Relaxed point defects in CdGa4P4S (R3m)

Each is one defect in a periodic cell, named by the atoms that it adds and removes. Nearby atoms may have rearranged, and its site needn't be the most stable one. Unless it was free, the lattice is the bulk crystal's, which may come from another functional.

Bi in place of one Cd atom (BiCd6Ga28P28S7, charge -1), loosely relaxed in r2SCAN:
70
Lattice="-7.77 -6.729 0 1.9425 -10.0935 0 0 -2.243 16.1515" pbc="T T T"
Cd -2.051 -10.203 0.008
Cd -3.687 -6.768 0.004
Bi -5.636 -16.25 0.124
Cd -4.109 -13.479 0.055
Cd 0.296 -6.89 0.063
P -5.872 -10.051 2.471
P -1.978 -10.062 2.505
P -3.919 -6.706 2.501
P -1.966 -3.339 2.454
P -3.913 -13.411 2.562
P -0.031 -6.695 2.551
P -5.875 -16.753 2.746
Ga -3.918 -11.171 3.272
Ga -0.054 -11.223 3.284
Ga -5.846 -7.84 3.295
Ga -1.966 -7.826 3.277
Ga -3.894 -4.457 3.253
Ga -0.025 -4.452 3.261
Ga -5.852 -14.505 3.387
P -3.919 -11.187 5.644
P -1.961 -7.847 5.644
P -3.904 -4.48 5.628
P -0.01 -4.458 5.636
P -5.845 -14.541 5.727
P -0.043 -11.22 5.651
P -5.833 -7.845 5.664
Ga -3.89 -15.697 6.421
Ga -5.841 -12.308 6.441
Ga -1.979 -12.337 6.402
Ga -3.89 -8.966 6.43
Ga -0.013 -8.981 6.406
Ga -1.942 -5.598 6.374
Ga -0.015 -2.23 6.411
P -1.943 -5.62 8.728
P -3.889 -15.712 8.79
P -5.843 -12.337 8.79
P -1.971 -12.346 8.763
P -3.897 -8.977 8.785
P -0.022 -9.004 8.77
P -0.022 -2.252 8.78
Ga -3.89 -13.472 9.545
Ga -5.836 -10.107 9.545
Ga -0.011 -6.763 9.505
Ga -3.858 -6.733 9.527
Ga -1.967 -3.391 9.509
Ga -5.832 -16.84 9.555
Ga -1.961 -10.112 9.551
P -5.841 -16.869 11.93
P -3.893 -13.498 11.907
P -5.855 -10.154 11.89
P -1.965 -10.137 11.911
P -3.863 -6.771 11.873
P -0.022 -6.811 11.851
P -1.976 -3.433 11.857
Ga -5.835 -14.609 12.645
Ga -0.024 -11.303 12.613
Ga -5.796 -7.917 12.586
Ga -0.037 -4.594 12.584
Ga -1.957 -14.639 12.68
Ga -3.901 -11.259 12.663
Ga -1.934 -7.907 12.701
S -5.358 -7.692 14.78
S -0.137 -4.378 14.803
S -5.838 -14.405 14.911
S -0.19 -11.289 14.879
S -2.03 -14.645 14.975
S -3.937 -11.224 14.96
S -1.729 -7.906 14.987
Cd -6.032 -12.124 16.104
Cd -1.937 -5.618 16.067

Bi in place of one Cd atom (BiCd6Ga28P28S7, atomic moments summing to 0.6 μB), loosely relaxed in r2SCAN:
70
Lattice="-7.77 -6.729 0 1.9425 -10.0935 0 0 -2.243 16.1515" pbc="T T T"
Cd -3.914 -13.439 0.019
Cd -2.079 -10.185 0.039
Cd -3.713 -6.788 0.024
Cd 0.058 -6.74 0.024
Bi -5.809 -16.261 0.065
P -3.894 -13.474 2.524
P -5.842 -10.11 2.491
P -1.952 -10.111 2.524
P -0.005 -6.751 2.53
P -3.888 -6.748 2.514
P -1.946 -3.38 2.493
P -5.833 -16.84 2.696
Ga -0.025 -11.262 3.31
Ga -3.894 -11.233 3.279
Ga -5.8 -7.896 3.301
Ga -1.941 -7.868 3.288
Ga -3.879 -4.502 3.268
Ga 0.001 -4.503 3.276
Ga -5.825 -14.576 3.35
P -3.9 -11.218 5.647
P -3.891 -4.494 5.64
P -0.001 -4.487 5.643
P -5.832 -14.567 5.698
P -0.025 -11.232 5.67
P -5.82 -7.863 5.662
P -1.944 -7.864 5.652
Ga -3.879 -15.712 6.413
Ga -1.959 -12.353 6.418
Ga -5.828 -12.332 6.432
Ga -3.878 -8.986 6.418
Ga 0.003 -8.988 6.417
Ga -1.935 -5.618 6.388
Ga 0.002 -2.252 6.406
P -1.936 -5.62 8.748
P -3.886 -15.712 8.783
P -5.834 -12.345 8.79
P -1.952 -12.348 8.78
P -3.889 -8.977 8.774
P -0.006 -8.991 8.783
P -0.005 -2.254 8.775
Ga -5.822 -16.841 9.549
Ga -3.882 -13.472 9.544
Ga -5.823 -10.109 9.534
Ga -1.953 -10.103 9.535
Ga -3.863 -6.734 9.521
Ga 0.001 -6.75 9.535
Ga -1.941 -3.388 9.52
P -5.828 -16.846 11.93
P -3.889 -13.476 11.911
P -5.83 -10.121 11.891
P -1.962 -10.102 11.895
P 0.002 -6.754 11.901
P -3.869 -6.741 11.88
P -1.952 -3.394 11.882
Ga -1.942 -14.603 12.649
Ga -0.023 -11.251 12.597
Ga -5.791 -7.884 12.598
Ga -0.001 -4.519 12.634
Ga -5.822 -14.598 12.659
Ga -3.884 -11.238 12.661
Ga -1.93 -7.868 12.665
S -1.951 -14.599 14.946
S -0.3 -11.175 14.865
S -5.509 -7.784 14.861
S -0.038 -4.339 14.904
S -5.825 -14.538 14.955
S -3.952 -11.231 14.961
S -1.857 -7.795 14.964
Cd -5.957 -12.264 16.134
Cd -1.904 -5.539 16.135

Bi in place of one Cd atom (BiCd6Ga28P28S7, charge +1), relaxed in HSE06:
70
Lattice="-7.77 -6.729 0 1.9425 -10.0935 0 0 -2.243 16.1515" pbc="T T T"
Cd -3.848 -13.389 0.034
Cd -5.797 -10.162 0.041
Cd -2.048 -10.102 0.041
Cd -3.784 -6.775 0.038
Cd -0.002 -6.649 0.039
Cd -2.031 -3.395 0.049
P -3.889 -13.462 2.522
P -5.837 -10.106 2.526
P -1.958 -10.094 2.526
P -3.89 -6.731 2.523
P -0.01 -6.735 2.523
P -1.952 -3.372 2.53
P -5.834 -16.838 2.579
Ga -5.826 -14.569 3.297
Ga -3.886 -11.226 3.299
Ga -0.026 -11.236 3.302
Ga -5.805 -7.875 3.298
Ga -1.945 -7.857 3.295
Ga -3.886 -4.495 3.296
Ga 0 -4.498 3.293
P -5.835 -14.576 5.659
P -3.894 -11.216 5.661
P -0.013 -11.218 5.663
P -5.832 -7.852 5.659
P -1.948 -7.85 5.659
P -3.893 -4.487 5.66
P -0.005 -4.483 5.656
Ga -3.886 -15.705 6.411
Ga -5.828 -12.338 6.417
Ga -1.947 -12.343 6.418
Ga -3.883 -8.976 6.413
Ga 0.001 -8.977 6.412
Ga -1.939 -5.609 6.408
Ga 0.001 -2.246 6.41
P -3.888 -15.699 8.782
P -5.828 -12.337 8.786
P -1.947 -12.339 8.786
P -3.891 -8.967 8.779
P -0.002 -8.977 8.781
P -1.937 -5.605 8.775
P -0.003 -2.243 8.781
Ga -5.82 -16.827 9.532
Ga -3.88 -13.462 9.539
Ga -5.824 -10.096 9.53
Ga -1.946 -10.095 9.522
Ga -3.873 -6.725 9.519
Ga 0.008 -6.739 9.526
Ga -1.936 -3.368 9.53
P -5.827 -16.819 11.915
P -3.885 -13.457 11.917
P -5.824 -10.092 11.912
P -1.962 -10.08 11.896
P -3.867 -6.713 11.893
P 0.005 -6.738 11.904
P -1.945 -3.36 11.912
Ga -1.938 -14.576 12.65
Ga -0.015 -11.204 12.595
Ga -5.797 -7.842 12.594
Ga 0.007 -4.499 12.603
Ga -5.814 -14.581 12.655
Ga -3.878 -11.222 12.653
Ga -1.933 -7.848 12.65
S -0.2 -11.115 14.909
S -5.627 -7.759 14.911
S -0.016 -4.643 14.936
S -5.812 -14.615 14.961
S -1.925 -14.541 14.955
S -3.944 -11.21 14.957
S -1.927 -7.829 14.954
Bi -5.828 -19.027 15.967

Bi in place of one Cd atom (BiCd6Ga28P28S7, atomic moments summing to 0.6 μB), relaxed in HSE06:
70
Lattice="-7.77 -6.729 0 1.9425 -10.0935 0 0 -2.243 16.1515" pbc="T T T"
Cd -3.91 -13.438 0.01
Cd -2.076 -10.18 0.028
Cd -3.722 -6.789 0.017
Cd 0.051 -6.728 0.013
Bi -5.816 -16.267 0.081
P -3.896 -13.477 2.515
P -5.843 -10.112 2.483
P -1.957 -10.109 2.518
P -3.886 -6.747 2.51
P -0.003 -6.746 2.519
P -1.949 -3.38 2.484
P -5.833 -16.849 2.708
Ga -5.828 -14.577 3.342
Ga -0.034 -11.265 3.309
Ga -3.896 -11.236 3.271
Ga -5.794 -7.901 3.303
Ga -1.938 -7.867 3.282
Ga -3.88 -4.501 3.266
Ga -0.002 -4.5 3.27
P -3.9 -11.221 5.644
P -3.892 -4.495 5.642
P -0.005 -4.486 5.642
P -5.833 -14.567 5.695
P -0.024 -11.233 5.671
P -5.82 -7.864 5.667
P -1.943 -7.863 5.65
Ga -3.881 -15.713 6.415
Ga -1.959 -12.354 6.419
Ga -5.83 -12.331 6.43
Ga -3.875 -8.988 6.417
Ga 0.003 -8.989 6.418
Ga -1.936 -5.618 6.393
Ga 0.001 -2.252 6.41
P -3.885 -15.713 8.785
P -5.83 -12.343 8.79
P -1.955 -12.35 8.783
P -3.891 -8.979 8.776
P -0.003 -8.99 8.785
P -1.934 -5.617 8.756
P -0.004 -2.254 8.78
Ga -3.883 -13.475 9.548
Ga -5.824 -10.108 9.54
Ga -1.951 -10.104 9.532
Ga -3.863 -6.735 9.52
Ga 0.005 -6.749 9.534
Ga -1.942 -3.384 9.525
Ga -5.82 -16.841 9.551
P -5.827 -16.847 11.932
P -3.888 -13.475 11.918
P -5.832 -10.122 11.9
P -1.961 -10.098 11.895
P 0.002 -6.754 11.901
P -3.862 -6.736 11.882
P -1.947 -3.396 11.889
Ga -0.024 -11.249 12.597
Ga -5.785 -7.881 12.597
Ga 0.001 -4.522 12.649
Ga -5.822 -14.599 12.66
Ga -1.939 -14.6 12.652
Ga -3.882 -11.235 12.66
Ga -1.928 -7.866 12.669
S -1.95 -14.601 14.949
S -0.302 -11.166 14.865
S -5.512 -7.783 14.863
S -0.033 -4.341 14.915
S -5.823 -14.544 14.956
S -3.948 -11.23 14.959
S -1.868 -7.802 14.968
Cd -5.95 -12.266 16.124
Cd -1.901 -5.539 16.124

Bi in place of one Cd atom (BiCd6Ga28P28S7, charge -1), relaxed in HSE06:
70
Lattice="-7.77 -6.729 0 1.9425 -10.0935 0 0 -2.243 16.1515" pbc="T T T"
Cd -4.108 -13.493 0.046
Bi -5.659 -16.247 0.136
Cd 0.288 -6.891 0.052
P -1.972 -3.337 2.445
P -5.874 -10.052 2.462
P -1.979 -10.06 2.497
P -3.917 -6.7 2.494
P -0.029 -6.688 2.542
P -3.917 -13.412 2.554
P -5.871 -16.752 2.757
Ga -3.918 -11.17 3.263
Ga -0.055 -11.222 3.28
Ga -5.84 -7.842 3.293
Ga -1.963 -7.821 3.268
Ga -3.898 -4.452 3.255
Ga -0.03 -4.445 3.256
Ga -5.855 -14.501 3.387
P -3.918 -11.187 5.641
P -1.96 -7.847 5.64
P -3.905 -4.477 5.634
P -0.016 -4.456 5.634
P -5.847 -14.535 5.734
P -0.041 -11.22 5.65
P -5.833 -7.841 5.666
Ga -3.893 -15.694 6.422
Ga -5.844 -12.299 6.439
Ga -1.978 -12.333 6.404
Ga -3.889 -8.964 6.427
Ga -0.014 -8.981 6.406
Ga -1.946 -5.6 6.374
Ga -0.014 -2.228 6.411
P -1.941 -5.615 8.731
P -3.89 -15.714 8.791
P -5.842 -12.338 8.791
P -1.971 -12.346 8.767
P -3.898 -8.977 8.785
P -0.018 -9.005 8.77
P -0.018 -2.251 8.781
Ga -3.89 -13.474 9.549
Ga -5.835 -10.108 9.549
Ga -0.01 -6.764 9.505
Ga -3.857 -6.732 9.527
Ga -1.963 -3.387 9.515
Ga -5.831 -16.841 9.562
Ga -1.96 -10.11 9.551
P -5.833 -16.87 11.936
P -3.889 -13.495 11.911
P -5.856 -10.155 11.896
P -1.96 -10.132 11.912
P -3.854 -6.762 11.875
P -0.017 -6.807 11.852
P -1.97 -3.432 11.864
Ga -5.831 -14.61 12.645
Ga -0.019 -11.3 12.616
Ga -5.783 -7.913 12.587
Ga -0.033 -4.593 12.605
Ga -1.952 -14.633 12.685
Ga -3.897 -11.255 12.663
Ga -1.93 -7.902 12.704
S -5.371 -7.707 14.787
S -0.14 -4.386 14.818
S -5.837 -14.419 14.913
S -0.199 -11.289 14.88
S -2.033 -14.659 14.977
S -3.938 -11.234 14.959
S -1.736 -7.915 14.988
Cd -2.052 -12.455 16.147
Cd -6.031 -12.132 16.095
Cd -3.69 -9.018 16.143
Cd -1.941 -5.624 16.059

Zr in place of one Cd atom (Cd6Ga28P28S7Zr, charge +2), loosely relaxed in r2SCAN:
70
Lattice="-7.77 -6.729 0 1.9425 -10.0935 0 0 -2.243 16.1515" pbc="T T T"
Cd -5.759 -10.138 0.049
Cd -3.89 -13.382 0.052
Cd -2.017 -10.132 0.054
Cd -3.813 -6.745 0.063
Cd -0.014 -6.667 0.059
Cd -2.003 -3.392 0.064
P -5.835 -16.825 2.419
P -3.886 -13.457 2.529
P -5.839 -10.104 2.526
P -1.956 -10.091 2.53
P -3.89 -6.723 2.533
P -0.016 -6.737 2.531
P -1.944 -3.371 2.534
Ga -5.826 -14.557 3.283
Ga -3.887 -11.221 3.3
Ga -0.025 -11.233 3.283
Ga -5.806 -7.872 3.277
Ga -1.948 -7.856 3.302
Ga -3.881 -4.488 3.299
Ga 0.001 -4.499 3.3
P -5.833 -14.589 5.64
P 0.001 -11.206 5.641
P -5.843 -7.844 5.637
P -3.892 -11.212 5.654
P -1.949 -7.849 5.658
P -3.891 -4.484 5.655
P -0.005 -4.488 5.657
Ga -3.881 -15.703 6.405
Ga -5.825 -12.345 6.4
Ga -1.94 -12.336 6.4
Ga -3.886 -8.973 6.401
Ga 0 -8.972 6.41
Ga -1.943 -5.61 6.412
Ga 0.002 -2.249 6.4
P -3.883 -15.698 8.777
P -5.829 -12.342 8.774
P -1.945 -12.331 8.773
P -3.885 -8.968 8.777
P -0.004 -8.968 8.782
P -1.946 -5.612 8.784
P -0.004 -2.244 8.774
Ga -5.82 -16.824 9.508
Ga -3.877 -13.46 9.527
Ga -5.82 -10.101 9.506
Ga -1.935 -10.097 9.529
Ga -3.882 -6.733 9.535
Ga 0.006 -6.728 9.531
Ga -1.941 -3.37 9.51
P -5.831 -16.808 11.902
P -3.888 -13.452 11.912
P -5.82 -10.1 11.901
P -1.944 -10.086 11.923
P -3.886 -6.727 11.926
P -0.002 -6.726 11.923
P -1.955 -3.37 11.905
Ga 0.012 -11.223 12.576
Ga -5.831 -7.859 12.577
Ga 0.005 -4.478 12.583
Ga -5.817 -14.569 12.654
Ga -1.954 -14.582 12.653
Ga -3.87 -11.224 12.656
Ga -1.936 -7.85 12.656
S -5.844 -14.583 14.963
S -1.945 -14.586 14.961
S 0.044 -11.257 14.985
S -3.882 -11.189 14.967
S -5.879 -7.878 14.985
S -1.939 -7.833 14.968
S 0 -4.425 14.993
Zr 0.001 -2.24 16.01

Zr in place of one Cd atom (Cd6Ga28P28S7Zr, atomic moments summing to 1.2 μB), relaxed in r2SCAN:
70
Lattice="-7.77 -6.729 0 1.9425 -10.0935 0 0 -2.243 16.1515" pbc="T T T"
Cd -5.799 -10.125 0.048
Cd -3.884 -13.419 0.052
Cd -1.976 -10.108 0.055
Cd -3.82 -6.744 0.052
Cd -0.001 -6.712 0.054
Cd -1.984 -3.378 0.05
P -5.842 -16.814 2.376
P -3.898 -13.447 2.535
P -5.839 -10.088 2.531
P -1.957 -10.091 2.537
P -3.899 -6.726 2.53
P -0.013 -6.726 2.537
P -1.954 -3.358 2.531
Ga -5.831 -14.618 3.264
Ga -3.892 -11.212 3.295
Ga 0.03 -11.193 3.26
Ga -5.87 -7.829 3.259
Ga -1.952 -7.849 3.288
Ga -3.888 -4.483 3.281
Ga -0.004 -4.487 3.284
P -5.836 -14.585 5.64
P -0.002 -11.209 5.637
P -5.841 -7.843 5.638
P -3.894 -11.211 5.659
P -1.95 -7.849 5.655
P -3.894 -4.484 5.65
P -0.006 -4.481 5.655
Ga -3.888 -15.702 6.408
Ga -5.828 -12.347 6.403
Ga -1.936 -12.335 6.401
Ga -3.893 -8.968 6.403
Ga 0.002 -8.978 6.407
Ga -1.942 -5.608 6.407
Ga 0.001 -2.24 6.407
P -3.892 -15.698 8.781
P -5.834 -12.337 8.777
P -1.949 -12.333 8.777
P -3.892 -8.969 8.777
P -0.006 -8.976 8.778
P -1.945 -5.603 8.778
P -0.007 -2.243 8.782
Ga -5.826 -16.828 9.543
Ga -3.884 -13.46 9.542
Ga -5.825 -10.098 9.539
Ga -1.944 -10.094 9.54
Ga -3.88 -6.729 9.535
Ga 0.002 -6.736 9.531
Ga -1.944 -3.363 9.543
P -5.831 -16.825 11.917
P -3.89 -13.456 11.92
P -5.827 -10.095 11.912
P -1.955 -10.09 11.915
P -3.876 -6.72 11.906
P -0.001 -6.748 11.902
P -1.945 -3.366 11.916
Ga -0.009 -11.215 12.643
Ga -5.809 -7.847 12.622
Ga 0.005 -4.512 12.623
Ga -5.82 -14.587 12.665
Ga -1.94 -14.58 12.662
Ga -3.883 -11.22 12.667
Ga -1.938 -7.855 12.662
S -5.831 -14.592 14.967
S -1.944 -14.57 14.964
S -3.891 -11.206 14.97
S -0.025 -11.212 14.982
S -5.746 -7.811 14.957
S -1.923 -7.842 14.963
S -0.002 -4.554 14.96
Zr -7.725 -8.982 15.914

Zr in place of one Cd atom (Cd6Ga28P28S7Zr, charge -2, atomic moments summing to 1.1 μB), relaxed in r2SCAN:
70
Lattice="-7.77 -6.729 0 1.9425 -10.0935 0 0 -2.243 16.1515" pbc="T T T"
Cd -4.061 -13.655 0.037
Cd -0.168 -6.453 0.032
Cd -1.312 -10.42 0.15
Cd -5.431 -10.079 0.059
Cd -1.954 -2.804 0.101
P 1.834 -10.153 2.357
P -3.953 -13.497 2.529
P -5.874 -10.123 2.526
P -3.955 -6.75 2.503
P -0.067 -6.751 2.516
P -2.028 -10.117 2.569
P -2.008 -3.427 2.568
Ga -5.887 -14.674 3.229
Ga -5.925 -7.852 3.236
Ga -0.052 -11.252 3.299
Ga -3.94 -11.247 3.299
Ga -2.01 -7.882 3.271
Ga -3.935 -4.523 3.288
Ga -0.054 -4.517 3.279
P -5.874 -14.609 5.624
P -5.872 -7.867 5.639
P -3.919 -11.249 5.671
P -0.034 -11.238 5.681
P -1.979 -7.852 5.65
P -3.927 -4.505 5.668
P -0.015 -4.497 5.662
Ga -3.922 -15.72 6.406
Ga -5.854 -12.375 6.414
Ga -1.963 -12.358 6.442
Ga -3.915 -8.991 6.387
Ga -0.032 -8.994 6.408
Ga -1.959 -5.612 6.417
Ga -0.024 -2.261 6.439
P -3.903 -15.686 8.771
P -5.86 -12.337 8.779
P -1.962 -12.329 8.815
P -3.898 -8.968 8.754
P -0.021 -8.972 8.775
P -1.959 -5.591 8.79
P -0.013 -2.241 8.816
Ga -5.828 -16.806 9.542
Ga -5.814 -10.096 9.549
Ga -3.894 -6.732 9.525
Ga -0.017 -6.739 9.548
Ga -3.911 -13.443 9.553
Ga -1.956 -10.075 9.56
Ga -1.951 -3.357 9.609
P -5.807 -16.797 11.893
P -3.892 -13.432 11.908
P -5.775 -10.092 11.904
P -1.934 -10.052 11.925
P -3.878 -6.734 11.872
P 0.003 -6.733 11.902
P -1.945 -3.359 11.989
Ga -5.809 -7.844 12.64
Ga 0.062 -4.489 12.616
Ga -5.808 -14.563 12.698
Ga -1.989 -14.612 12.663
Ga -3.829 -11.21 12.737
Ga 0.021 -11.164 12.651
Ga -1.941 -7.807 12.717
S -2.258 -14.725 14.873
S 0.085 -10.928 14.926
S -5.913 -8.019 14.944
S 0.294 -4.716 14.894
S -5.859 -14.546 14.994
S -3.513 -11.242 15.01
S -2.053 -7.538 14.996
Zr -0.194 -2.489 15.898
Cd -3.831 -8.982 16.137

Zr in place of one Cd atom (Cd6Ga28P28S7Zr, charge -1, atomic moments summing to 0.6 μB), relaxed in r2SCAN:
70
Lattice="-7.77 -6.729 0 1.9425 -10.0935 0 0 -2.243 16.1515" pbc="T T T"
Cd -2.132 -10.391 0.038
Cd -5.907 -9.908 0.016
Cd -3.551 -6.724 0.046
Cd -4.404 -13.782 0.123
Cd 0.543 -7.044 0.135
P -5.841 -16.705 2.423
P -5.845 -10.024 2.516
P -1.958 -10.03 2.514
P -3.889 -6.663 2.522
P -1.951 -3.301 2.501
P -3.875 -13.373 2.572
P -0.022 -6.647 2.577
Ga 0.018 -11.147 3.234
Ga -5.857 -7.778 3.242
Ga -5.823 -14.505 3.332
Ga -3.886 -11.149 3.293
Ga -1.938 -7.785 3.288
Ga -3.885 -4.417 3.29
Ga -0.012 -4.422 3.286
P 0 -11.161 5.623
P -5.842 -7.795 5.635
P -5.831 -14.535 5.698
P -3.898 -11.156 5.66
P -1.951 -7.822 5.658
P -3.885 -4.446 5.66
P 0.001 -4.426 5.664
Ga -3.881 -15.663 6.434
Ga -5.824 -12.297 6.421
Ga -1.935 -12.288 6.39
Ga -3.896 -8.925 6.416
Ga 0.006 -8.94 6.425
Ga -1.933 -5.575 6.395
Ga -0.002 -2.192 6.422
P -3.879 -15.678 8.808
P -5.83 -12.316 8.783
P -1.938 -12.297 8.761
P -0.008 -8.954 8.795
P -3.904 -8.939 8.785
P -1.944 -5.591 8.758
P -0.012 -2.209 8.8
Ga -3.861 -13.425 9.537
Ga -5.832 -10.087 9.54
Ga -1.955 -10.065 9.545
Ga -0.005 -6.707 9.536
Ga -1.953 -3.361 9.535
Ga -5.823 -16.797 9.582
Ga -3.863 -6.711 9.563
P -3.864 -13.438 11.896
P -5.825 -10.107 11.897
P -1.951 -10.078 11.91
P -3.853 -6.734 11.931
P -0.014 -6.716 11.886
P -1.98 -3.385 11.901
P -5.829 -16.802 11.963
Ga -5.822 -14.51 12.648
Ga -0.021 -11.243 12.603
Ga -5.793 -7.87 12.601
Ga -0.008 -4.484 12.641
Ga -1.969 -14.604 12.729
Ga -3.869 -11.218 12.687
Ga -1.902 -7.86 12.728
S -5.822 -14.292 14.867
S -0.23 -11.405 14.891
S -5.625 -8.095 14.886
S -2.163 -14.846 15.007
S -3.855 -11.196 14.986
S -1.627 -7.911 15.006
S -0.108 -4.34 14.96
Zr -5.839 -18.788 15.955
Cd -2.005 -5.662 16.137

Zr in place of one Cd atom (Cd15Ga64P64S16Zr, charge +1, atomic moments summing to 0.6 μB), relaxed in r2SCAN:
160
Lattice="-15.54 0 0 -7.77 -13.458 0 -7.77 4.486 16.1515" pbc="T T T"
Cd -17.471 -10.086 0.036
Cd -13.607 -10.087 0.037
Cd -7.767 -6.751 0.02
Cd -19.417 -6.732 0.025
Cd -15.538 -6.731 0.034
Cd -11.658 -6.733 0.024
Cd -9.701 -3.384 0.023
Cd -5.834 -3.385 0.024
Cd -7.768 -0.007 0.031
Cd -21.351 -10.06 0.061
Cd -9.726 -10.07 0.058
Cd -17.515 -3.393 0.057
Cd -13.567 -3.39 0.052
Cd -11.555 -0.043 0.059
Cd -3.983 -0.046 0.059
P -15.541 0.021 2.434
P -21.371 -10.091 2.549
P -17.483 -10.092 2.531
P -13.606 -10.091 2.532
P -9.717 -10.093 2.546
P -19.429 -6.725 2.524
P -15.544 -6.731 2.53
P -11.66 -6.724 2.524
P -7.776 -6.732 2.519
P -17.483 -3.366 2.542
P -13.604 -3.365 2.538
P -9.714 -3.366 2.523
P -5.832 -3.363 2.523
P -11.655 -0.001 2.544
P -7.775 -0.005 2.53
P -3.894 0.002 2.543
Ga -23.314 -11.22 3.305
Ga -19.423 -11.211 3.298
Ga -15.545 -11.22 3.295
Ga -11.666 -11.209 3.298
Ga -21.374 -7.841 3.296
Ga -17.49 -7.848 3.294
Ga -13.599 -7.847 3.294
Ga -9.718 -7.844 3.295
Ga -19.436 -4.485 3.297
Ga -15.543 -4.494 3.3
Ga -11.654 -4.484 3.296
Ga -7.773 -4.489 3.286
Ga -17.481 -1.117 3.276
Ga -13.609 -1.118 3.279
Ga -9.713 -1.129 3.303
Ga -5.836 -1.127 3.302
P -17.468 -1.116 5.648
P -23.304 -11.217 5.669
P -19.418 -11.218 5.665
P -15.535 -11.219 5.664
P -11.651 -11.218 5.665
P -21.363 -7.85 5.664
P -17.478 -7.853 5.662
P -13.592 -7.854 5.663
P -9.707 -7.85 5.663
P -19.42 -4.487 5.665
P -15.535 -4.491 5.667
P -11.648 -4.488 5.665
P -7.765 -4.49 5.658
P -13.601 -1.117 5.651
P -9.705 -1.13 5.669
P -5.824 -1.127 5.668
Ga -23.304 -8.972 6.423
Ga -19.421 -8.974 6.419
Ga -15.534 -8.976 6.417
Ga -11.647 -8.975 6.419
Ga -21.362 -5.609 6.424
Ga -17.478 -5.612 6.422
Ga -13.589 -5.612 6.42
Ga -9.704 -5.609 6.424
Ga -7.764 -2.252 6.428
Ga -19.413 -2.243 6.415
Ga -15.534 -2.246 6.419
Ga -11.655 -2.245 6.415
Ga -17.476 1.121 6.425
Ga -13.59 1.12 6.424
Ga -9.706 1.115 6.42
Ga -5.822 1.116 6.421
P -23.305 -8.975 8.793
P -19.421 -8.975 8.788
P -15.535 -8.975 8.788
P -11.649 -8.975 8.789
P -21.364 -5.608 8.795
P -17.476 -5.611 8.793
P -13.592 -5.61 8.791
P -9.709 -5.608 8.795
P -19.415 -2.244 8.788
P -15.535 -2.244 8.79
P -11.656 -2.244 8.787
P -7.767 -2.248 8.798
P -17.476 1.117 8.794
P -13.593 1.117 8.793
P -9.708 1.116 8.79
P -5.823 1.118 8.791
Ga -17.479 -10.097 9.538
Ga -13.591 -10.096 9.54
Ga -19.42 -6.733 9.545
Ga -15.533 -6.733 9.544
Ga -11.65 -6.733 9.547
Ga -7.765 -0.003 9.55
Ga -25.247 -10.098 9.552
Ga -21.363 -10.098 9.551
Ga -23.307 -6.732 9.553
Ga -21.358 -3.364 9.553
Ga -17.475 -3.367 9.551
Ga -13.595 -3.367 9.553
Ga -9.714 -3.364 9.554
Ga -19.419 -0.003 9.552
Ga -15.534 -0.004 9.557
Ga -11.651 -0.004 9.553
P -25.242 -10.1 11.928
P -21.364 -10.099 11.927
P -17.485 -10.104 11.915
P -13.582 -10.103 11.918
P -23.304 -6.729 11.927
P -19.43 -6.729 11.924
P -15.534 -6.728 11.928
P -11.638 -6.728 11.926
P -21.36 -3.368 11.931
P -17.475 -3.368 11.928
P -13.594 -3.368 11.93
P -9.708 -3.368 11.932
P -19.415 -0.006 11.927
P -15.533 -0.005 11.932
P -11.651 -0.006 11.928
P -7.764 -0.009 11.927
Ga -17.486 -7.857 12.611
Ga -13.582 -7.854 12.61
Ga -7.764 2.238 12.627
Ga -25.239 -7.861 12.673
Ga -21.369 -7.86 12.672
Ga -23.304 -4.487 12.68
Ga -19.415 -4.486 12.676
Ga -15.535 -4.483 12.677
Ga -11.652 -4.485 12.678
Ga -21.356 -1.124 12.673
Ga -17.473 -1.126 12.679
Ga -13.592 -1.126 12.679
Ga -9.71 -1.125 12.674
Ga -19.408 2.232 12.672
Ga -15.533 2.236 12.68
Ga -11.658 2.233 12.671
S -29.088 -7.882 14.976
S -17.519 -7.9 14.977
S -25.238 -7.84 14.974
S -21.376 -7.84 14.973
S -27.194 -4.498 14.98
S -23.307 -4.48 14.978
S -19.42 -4.501 14.979
S -15.539 -4.529 14.98
S -25.242 -1.115 14.975
S -21.372 -1.113 14.974
S -17.478 -1.139 14.976
S -13.595 -1.138 14.976
S -19.426 2.231 14.974
S -15.536 2.241 14.978
S -11.649 2.229 14.974
S -23.318 2.286 14.983
Zr -15.531 -8.931 15.986
